Relaxed structures: P6/mmm NdGa2(10-12) on Fm-3m TaN(100)

1 cell of NdGa2(10-12) on 4 of TaN(100), with [1-210] along [001]; the film is strained by +3.7% and +3.3% in the plane and −2.5% along its normal. The learned potential PET-MAD placed the film on the substrate, for up to three pairs of terminations. DFT then relaxed up to 6 Å on each side of the interface, with the rest of the substrate held and the rest of the film rigid, and the same atoms of each slab alone.

The interface (14 Ga, 24 N, 7 Nd and 24 Ta atoms), relaxed in r2SCAN+rVV10:
69
Lattice="3.1032 3.1032 0 -6.2063 6.2063 0 0 0 38.4" pbc="T T F"
N -0.277 3.003 6.754
N 2.826 3.003 6.754
N -3.381 6.106 6.754
N -0.277 6.106 6.754
Ta 1.272 1.448 7.115
Ta -1.831 4.551 7.115
Ta 1.272 4.551 7.115
Ta -1.831 7.654 7.115
Ta -0.238 3.025 9.04
Ta 2.865 3.025 9.04
Ta -3.341 6.128 9.04
Ta -0.238 6.128 9.04
N 1.314 1.476 9.291
N -1.789 4.58 9.291
N 1.314 4.58 9.291
N -1.789 7.683 9.291
N -0.301 3.011 11.295
N 2.802 3.011 11.295
N -3.404 6.114 11.295
N -0.301 6.114 11.295
Ta 1.259 1.462 11.506
Ta -1.844 4.565 11.506
Ta 1.259 4.565 11.506
Ta -1.844 7.668 11.506
Ta -0.081 3.047 13.492
Ta 2.879 3.208 13.497
Ta -3.198 6.153 13.496
Ta -0.21 6.306 13.49
N 1.466 1.512 13.738
N -1.631 4.618 13.718
N -1.783 7.838 13.716
N 1.332 4.734 13.763
N -0.116 3.03 15.707
N 2.855 3.171 15.747
N -3.234 6.123 15.743
N -0.248 6.256 15.706
Ta -1.662 4.555 15.923
Ta -1.827 7.813 15.94
Ta 1.416 1.497 15.991
Ta 1.304 4.703 16.026
Ta -3.374 6.314 17.9
Ta 2.979 3.052 18.049
Ta -0.219 3.154 17.973
N -1.823 4.752 18.047
Ta -0.142 6.171 17.957
N -1.685 7.727 18.106
N 1.315 1.614 18.201
N 1.418 4.619 18.249
Ga -1.522 4.434 20.159
Nd 1.377 4.638 20.741
Ga -0.865 6.876 20.688
Ga -2.711 8.72 20.958
Ga 1.295 1.609 22.132
Nd -2.804 5.71 22.636
Ga -0.335 3.239 23.182
Ga 0.355 5.652 23.69
Nd 2.698 3.309 24.354
Ga -1.184 7.193 24.959
Ga -3.506 6.412 25.561
Nd -1.173 4.079 26.163
Ga 1.165 1.732 26.863
Ga 1.96 4.04 27.502
Nd -1.933 7.941 27.959
Ga 0.397 5.603 28.694
Ga -1.947 4.844 29.33
Nd 0.375 2.522 29.928
Ga -3.534 6.433 30.692
Ga -2.92 8.924 30.855
Nd -0.57 6.569 31.457

The strained slab of P6/mmm NdGa2(10-12) alone (14 Ga and 7 Nd atoms), relaxed in r2SCAN+rVV10:
21
Lattice="3.1032 3.1032 0 -6.2063 6.2063 0 0 0 25.6" pbc="T T F"
Ga -1.571 4.402 7.093
Ga -0.881 6.816 7.676
Nd 1.274 4.66 7.839
Ga -2.624 8.558 8.56
Ga 1.235 1.596 9.145
Nd -2.785 5.617 9.73
Ga -0.417 3.248 10.116
Ga 0.415 5.52 10.91
Nd 2.667 3.267 11.513
Ga -1.171 7.107 12.075
Ga -3.493 6.326 12.677
Nd -1.16 3.993 13.279
Ga 1.179 1.647 13.979
Ga 1.973 3.954 14.618
Nd -1.92 7.856 15.075
Ga 0.41 5.517 15.809
Ga -1.934 4.758 16.445
Nd 0.389 2.437 17.044
Ga -3.521 6.347 17.808
Ga -2.907 8.838 17.97
Nd -0.557 6.483 18.572

The interface (14 Ga, 24 N, 7 Nd and 24 Ta atoms), relaxed in r2SCAN+rVV10:
69
Lattice="3.1032 3.1032 0 -6.2063 6.2063 0 0 0 38.4" pbc="T T F"
N -0.277 3.003 6.713
N 2.826 3.003 6.713
N -3.381 6.106 6.713
N -0.277 6.106 6.713
Ta 1.272 1.448 7.074
Ta -1.831 4.551 7.074
Ta 1.272 4.551 7.074
Ta -1.831 7.654 7.074
Ta -0.238 3.025 8.999
Ta 2.865 3.025 8.999
Ta -3.341 6.128 8.999
Ta -0.238 6.128 8.999
N 1.314 1.476 9.25
N -1.789 4.58 9.25
N 1.314 4.58 9.25
N -1.789 7.683 9.25
N -0.301 3.011 11.254
N 2.802 3.011 11.254
N -3.404 6.114 11.254
N -0.301 6.114 11.254
Ta 1.259 1.462 11.465
Ta -1.844 4.565 11.465
Ta 1.259 4.565 11.465
Ta -1.844 7.668 11.465
Ta 3.045 3.071 13.439
Ta -0.055 6.15 13.444
Ta -0.068 2.876 13.459
Ta -3.143 5.957 13.454
N -4.621 7.624 13.642
N 1.397 4.516 13.679
N -1.702 7.623 13.691
N -1.547 4.502 13.769
N 2.938 3.062 15.644
N -0.079 2.881 15.704
N -3.216 5.971 15.71
N -0.108 6.157 15.73
Ta -4.694 7.6 15.819
Ta 1.316 4.575 15.907
Ta -1.736 7.592 15.906
Ta -1.585 4.518 15.995
Ta -3.023 9.008 17.779
Ta -0.197 3.118 17.924
Ta -3.088 6.079 17.935
N 1.539 4.484 18.004
N -4.75 7.625 17.976
Ta -0.131 6.109 18.064
N -1.564 7.649 18.263
N -1.663 4.541 18.377
Nd 2.05 3.973 20.292
Ga -1.548 7.554 20.474
Ga -3.861 6.775 21.177
Nd -1.587 4.494 21.331
Ga 0.717 2.196 22.391
Ga 1.463 4.548 23.099
Nd -2.399 8.415 23.544
Ga -0.124 6.141 24.046
Ga -2.361 5.275 24.792
Nd -0.079 2.989 25.341
Ga -3.953 6.863 25.943
Ga -3.171 9.185 26.545
Nd -0.796 6.816 27.21
Ga 1.486 4.522 27.864
Ga -0.765 3.67 28.707
Nd -4.652 7.563 28.973
Ga -2.459 5.364 29.589
Ga -1.729 7.737 30.135
Nd 0.6 5.408 30.977
Ga 2.776 3.232 31.097
Ga 0.379 2.525 31.623

The strained slab of P6/mmm NdGa2(10-12) alone (14 Ga and 7 Nd atoms), relaxed in r2SCAN+rVV10:
21
Lattice="3.1032 3.1032 0 -6.2063 6.2063 0 0 0 25.6" pbc="T T F"
Nd 2.418 3.502 7.091
Ga -1.438 7.359 7.696
Ga -3.934 6.752 7.809
Nd -1.639 4.457 8.67
Ga 0.687 2.13 9.218
Ga 1.433 4.488 9.845
Nd -2.451 8.373 10.527
Ga -0.156 6.079 10.993
Ga -2.392 5.211 11.775
Nd -0.099 2.916 12.29
Ga -3.972 6.79 12.892
Ga -3.191 9.111 13.494
Nd -0.815 6.743 14.159
Ga 1.466 4.449 14.813
Ga -0.784 3.597 15.656
Nd -4.671 7.49 15.922
Ga -2.479 5.29 16.538
Ga -1.749 7.664 17.084
Nd 0.58 5.335 17.925
Ga 2.756 3.158 18.046
Ga 0.36 2.451 18.572
